Relaxed structures from a DFT study of these cases:
- the reaction Y* + 3 H(Me2amd)(g) → Y vacancy holding 3 H + Y(Me2amd)3(g) (Me2amd = N,N'-dimethylacetamidinate) at a top Y atom (originally bonded to 5 O) on bare bixbyite Y2O3(111)
- the etch reaction 1/2 Y2O3(s) + 3 H(Me2amd)(g) → Y(Me2amd)3(g) + 1.5 H2O(g) (Me2amd = N,N'-dimethylacetamidinate) of bulk Y2O3 (Ia-3)

They can include metastable forms and reference structures, such as a clean host or a free molecule. Learned potentials proposed many of the starting structures, and made any amorphous part.

A molecule (C12H27N6Y), relaxed in r2SCAN+rVV10:
46
C12H27N6Y
Y -0.014 -0.012 0.008
N -0.962 1.534 1.507
C -1.69 2.769 1.649
C -0.557 0.866 2.588
C -0.854 1.378 3.972
N 0.113 -0.259 2.349
C 0.611 -1.079 3.425
H -2.628 2.654 2.21
H -1.11 3.557 2.149
H -1.954 3.141 0.659
H -0.437 2.379 4.098
H -0.457 0.733 4.749
H -1.934 1.47 4.111
H 1.156 -1.922 2.999
H 1.309 -0.549 4.085
H -0.187 -1.495 4.055
N 1.86 1.203 -0.744
C 2.388 2.52 -1.003
C 2.59 0.11 -0.955
C 4.001 0.141 -1.476
N 1.987 -1.045 -0.671
C 2.685 -2.291 -0.86
H 3.287 2.747 -0.415
H 2.634 2.687 -2.06
H 1.634 3.259 -0.729
H 4.076 -0.455 -2.387
H 4.678 -0.313 -0.749
H 4.344 1.149 -1.69
H 2.021 -3.114 -0.593
H 3 -2.455 -1.899
H 3.583 -2.383 -0.232
N -1.621 -1.636 -0.555
C -2.214 -2.903 -0.208
C -2.043 -0.972 -1.632
C -3.137 -1.523 -2.505
N -1.43 0.187 -1.865
C -1.777 1.005 -3.001
H -3.293 -2.833 -0.013
H -2.074 -3.671 -0.982
H -1.747 -3.275 0.704
H -2.834 -2.487 -2.919
H -3.393 -0.856 -3.323
H -4.033 -1.707 -1.909
H -1.124 1.878 -3.015
H -1.643 0.49 -3.961
H -2.81 1.376 -2.966
